Relaxed structures: P4/mmm FePt(101) on P3221 SiO2(10-10)

4 cells of FePt(101) on 2 of SiO2(10-10), with [1-1-1] along [0001]; the film is strained by +4.2% and +0.2% in the plane and −2.5% along its normal. The learned potential PET-MAD placed the film on the substrate, for up to three pairs of terminations. DFT then relaxed up to 6 Å on each side of the interface, with the rest of the substrate held and the rest of the film rigid, and the same atoms of each slab alone.

The interface (24 Fe, 60 O, 24 Pt and 30 Si atoms), relaxed in r2SCAN+rVV10:
138
Lattice="0 5.3827 0 -9.748 0 0 0 0 48" pbc="T T F"
O -5.275 4.505 7.312
O -0.401 4.505 7.312
Si -4.905 3.753 8.563
Si -0.031 3.753 8.563
O -5.613 2.419 9.105
O -0.739 2.419 9.105
O -8.673 4.196 9.659
O -3.799 4.196 9.659
O -7.62 1.178 10.249
O -2.746 1.178 10.249
Si -6.153 1.794 10.495
Si -1.279 1.794 10.495
Si -8.588 5.38 10.771
Si -3.714 5.38 10.771
O -5.193 0.599 11.001
O -0.319 0.599 11.001
O -6.186 2.972 11.597
O -1.312 2.972 11.597
O -8.052 4.76 12.154
O -3.178 4.76 12.154
Si -7.129 3.579 12.757
Si -2.255 3.579 12.757
O -8.072 2.396 13.322
O -3.198 2.396 13.322
O -6.204 4.193 13.922
O -1.33 4.193 13.922
O -5.219 1.19 14.491
O -0.345 1.19 14.491
Si -8.616 1.794 14.716
Si -3.742 1.794 14.716
Si -6.179 0 15.016
Si -1.305 0 15.016
O -7.656 0.604 15.242
O -2.782 0.604 15.242
O -8.641 2.984 15.811
O -3.767 2.984 15.811
O -5.636 4.779 16.409
O -0.762 4.779 16.409
Si -9.575 3.588 16.977
Si -4.701 3.588 16.977
O -5.636 2.398 17.545
O -0.762 2.398 17.545
O -8.641 4.193 18.143
O -3.767 4.193 18.143
O -7.656 1.19 18.712
O -2.782 1.19 18.712
Si -6.179 1.794 18.937
Si -1.305 1.794 18.937
Si -8.616 0 19.237
Si -3.742 0 19.237
O -5.219 0.604 19.463
O -0.345 0.604 19.463
O -6.204 2.984 20.032
O -1.33 2.984 20.032
O -8.073 4.779 20.63
O -3.199 4.779 20.63
Si -7.138 3.588 21.198
Si -2.264 3.588 21.198
O -8.073 2.398 21.766
O -3.199 2.398 21.766
O -6.204 4.193 22.364
O -1.33 4.193 22.364
O -5.219 1.19 22.933
O -0.345 1.19 22.933
Si -8.616 1.794 23.158
Si -3.742 1.794 23.158
Si -6.179 0.004 23.452
Si -1.301 0.004 23.459
O -7.657 0.601 23.672
O -2.783 0.6 23.673
O -8.631 2.987 24.25
O -3.832 2.943 24.296
O -0.734 4.793 24.845
O -5.62 4.816 24.856
Si -9.652 3.515 25.383
Si -4.775 3.569 25.444
O -0.946 2.317 25.704
O -5.855 2.48 25.983
O -8.824 3.914 26.715
O -3.849 4.072 26.665
O -7.833 0.894 26.817
O -2.953 1.146 26.944
Si -1.471 1.779 27.134
Si -6.458 1.626 27.189
O -0.525 0.552 27.65
O -5.374 0.515 27.716
Si -8.78 5.231 27.691
Si -3.802 5.347 27.686
O -1.434 2.998 28.188
O -6.711 2.408 28.608
Fe -5.7 0.875 29.879
Fe -0.772 3.334 29.871
Fe -3.231 4.751 29.945
Pt -8.162 4.972 29.947
Fe -8.191 2.309 29.952
Pt -5.623 3.669 30.034
Pt -0.936 0.608 30.225
Pt -3.344 2.021 30.183
Pt -7.161 1.025 32.1
Pt -9.585 2.37 32.125
Pt -2.269 3.711 32.122
Pt -4.715 5.102 32.089
Fe -4.814 2.451 32.227
Fe -7.15 3.727 32.187
Fe -2.293 1.058 32.302
Fe -9.522 5.016 32.252
Fe -8.718 1.015 34.294
Pt -3.884 1.045 34.323
Pt -6.322 2.366 34.34
Fe -1.426 2.389 34.315
Pt -8.742 3.699 34.344
Fe -3.89 3.754 34.288
Fe -6.3 5.068 34.287
Pt -1.432 5.061 34.328
Fe -5.432 1.078 36.48
Pt -0.558 1.078 36.48
Fe -7.869 2.424 36.48
Pt -2.995 2.424 36.48
Pt -5.432 3.769 36.48
Fe -0.558 3.769 36.48
Pt -7.869 5.115 36.48
Fe -2.995 5.115 36.48
Pt -7.014 1.149 38.623
Fe -2.14 1.149 38.623
Pt -9.451 2.494 38.623
Fe -4.577 2.494 38.623
Fe -7.014 3.84 38.623
Pt -2.14 3.84 38.623
Fe -9.451 5.186 38.623
Pt -4.577 5.186 38.623
Fe -8.596 1.22 40.766
Pt -3.722 1.22 40.766
Pt -6.159 2.566 40.766
Fe -1.285 2.566 40.766
Pt -8.596 3.911 40.766
Fe -3.722 3.911 40.766
Fe -6.159 5.257 40.766
Pt -1.285 5.257 40.766

The strained slab of P4/mmm FePt(101) alone (24 Fe and 24 Pt atoms), relaxed in r2SCAN+rVV10:
48
Lattice="0 5.3827 0 -9.748 0 0 0 0 24" pbc="T T F"
Pt -1.003 0.693 6.634
Pt -3.44 2.039 6.634
Pt -5.877 3.384 6.634
Pt -8.314 4.73 6.634
Fe -5.811 0.744 6.669
Fe -8.248 2.09 6.669
Fe -0.937 3.436 6.669
Fe -3.373 4.781 6.669
Pt -7.391 0.802 8.76
Fe -2.533 0.805 8.751
Pt -0.08 2.148 8.76
Fe -4.97 2.151 8.751
Fe -7.407 3.496 8.751
Pt -2.517 3.493 8.76
Pt -4.954 4.839 8.76
Fe -0.096 4.842 8.751
Fe -8.999 0.827 10.896
Pt -4.118 0.839 10.924
Pt -6.555 2.184 10.924
Fe -1.688 2.173 10.896
Pt -8.992 3.53 10.924
Fe -4.125 3.518 10.896
Fe -6.562 4.864 10.896
Pt -1.681 4.876 10.924
Fe -5.687 0.922 13.072
Pt -0.813 0.922 13.072
Fe -8.124 2.268 13.072
Pt -3.25 2.268 13.072
Pt -5.687 3.614 13.072
Fe -0.813 3.614 13.072
Pt -8.124 4.96 13.072
Fe -3.25 4.96 13.072
Pt -7.269 0.993 15.215
Fe -2.395 0.993 15.215
Pt -9.706 2.339 15.215
Fe -4.832 2.339 15.215
Fe -7.269 3.685 15.215
Pt -2.395 3.685 15.215
Fe -9.706 5.03 15.215
Pt -4.832 5.03 15.215
Fe -8.851 1.064 17.358
Pt -3.977 1.064 17.358
Pt -6.414 2.41 17.358
Fe -1.54 2.41 17.358
Pt -8.851 3.756 17.358
Fe -3.977 3.756 17.358
Fe -6.414 5.101 17.358
Pt -1.54 5.101 17.358

The interface (24 Fe, 60 O, 24 Pt and 30 Si atoms), relaxed in r2SCAN+rVV10:
138
Lattice="0 5.3827 0 -9.748 0 0 0 0 46.08" pbc="T T F"
O -8.764 3.945 6.641
O -3.89 3.945 6.641
O -6.995 0.761 6.879
O -2.122 0.761 6.879
Si -8.28 5.165 7.43
Si -3.406 5.165 7.43
Si -5.91 1.584 7.648
Si -1.036 1.584 7.648
O -9.342 1.032 7.736
O -4.468 1.032 7.736
O -6.19 2.802 8.592
O -1.316 2.802 8.592
O -7.778 4.863 8.994
O -2.904 4.863 8.994
Si -7.112 3.586 9.69
Si -2.238 3.586 9.69
O -8.122 2.469 10.264
O -3.248 2.469 10.264
O -6.176 4.16 10.876
O -1.302 4.16 10.876
O -5.216 1.18 11.399
O -0.342 1.18 11.399
Si -8.619 1.802 11.644
Si -3.745 1.802 11.644
Si -6.179 0 11.945
Si -1.305 0 11.945
O -7.656 0.604 12.171
O -2.782 0.604 12.171
O -8.641 2.984 12.739
O -3.767 2.984 12.739
O -5.636 4.779 13.337
O -0.762 4.779 13.337
Si -9.575 3.588 13.905
Si -4.701 3.588 13.905
O -5.636 2.398 14.474
O -0.762 2.398 14.474
O -8.641 4.193 15.071
O -3.767 4.193 15.071
O -7.656 1.19 15.64
O -2.782 1.19 15.64
Si -6.179 1.794 15.866
Si -1.305 1.794 15.866
Si -8.616 0 16.166
Si -3.742 0 16.166
O -5.219 0.604 16.392
O -0.345 0.604 16.392
O -6.204 2.984 16.96
O -1.33 2.984 16.96
O -8.073 4.779 17.558
O -3.199 4.779 17.558
Si -7.138 3.588 18.126
Si -2.264 3.588 18.126
O -8.073 2.398 18.695
O -3.199 2.398 18.695
O -6.204 4.193 19.293
O -1.33 4.193 19.293
O -5.219 1.19 19.861
O -0.345 1.19 19.861
Si -8.616 1.794 20.087
Si -3.742 1.794 20.087
Si -6.179 0 20.387
Si -1.305 0 20.387
O -7.656 0.604 20.613
O -2.782 0.604 20.613
O -8.641 2.984 21.181
O -3.767 2.984 21.181
O -5.639 4.787 21.781
O -0.757 4.778 21.778
Si -4.677 3.618 22.347
Si -9.563 3.597 22.355
O -5.609 2.449 22.968
O -0.723 2.408 22.962
O -3.675 4.289 23.421
O -8.643 4.175 23.539
O -7.625 1.088 24.092
O -2.749 1.335 24.14
Si -6.176 1.755 24.308
Si -1.238 1.866 24.388
Si -3.684 0.079 24.529
Si -8.61 5.326 24.68
O -5.183 0.582 24.789
O -0.347 0.589 24.869
O -6.27 2.88 25.463
O -1.2 3.092 25.469
O -3.149 4.853 25.913
O -8.099 4.582 26.046
Si -7.425 3.161 26.583
Si -2.024 3.932 26.61
O -8.511 1.943 26.66
O -2.902 2.758 27.419
Fe -8.883 1.262 28.36
Pt -1.417 5.14 28.594
Fe -1.438 2.378 28.736
Pt -6.365 2.692 28.687
Fe -4.017 3.812 28.708
Fe -6.369 0.028 28.788
Pt -4.004 0.97 28.75
Pt -8.808 3.955 28.78
Pt -7.874 0.036 30.847
Fe -5.444 1.241 30.799
Pt -0.534 1.32 30.803
Pt -3.017 2.614 30.838
Fe -7.914 2.706 30.831
Pt -5.467 3.945 30.934
Fe -0.611 4.039 30.883
Fe -2.917 5.307 30.854
Fe -9.442 0.026 33.012
Pt -4.543 0.03 33.006
Fe -2.07 1.312 32.969
Pt -6.97 1.429 32.978
Pt -9.429 2.711 33.005
Fe -4.55 2.699 33.017
Pt -2.138 4.013 33.025
Fe -7.042 4.154 33.043
Fe -6.118 0.08 35.166
Pt -1.244 0.08 35.166
Fe -8.555 1.426 35.166
Pt -3.681 1.426 35.166
Pt -6.118 2.772 35.166
Fe -1.244 2.772 35.166
Pt -8.555 4.117 35.166
Fe -3.681 4.117 35.166
Pt -7.7 0.151 37.31
Fe -2.826 0.151 37.31
Fe -5.263 1.497 37.31
Pt -0.389 1.497 37.31
Fe -7.7 2.843 37.31
Pt -2.826 2.843 37.31
Pt -5.263 4.188 37.31
Fe -0.389 4.188 37.31
Fe -9.282 0.222 39.453
Pt -4.408 0.222 39.453
Pt -6.845 1.568 39.453
Fe -1.971 1.568 39.453
Pt -9.282 2.914 39.453
Fe -4.408 2.914 39.453
Fe -6.845 4.259 39.453
Pt -1.971 4.259 39.453
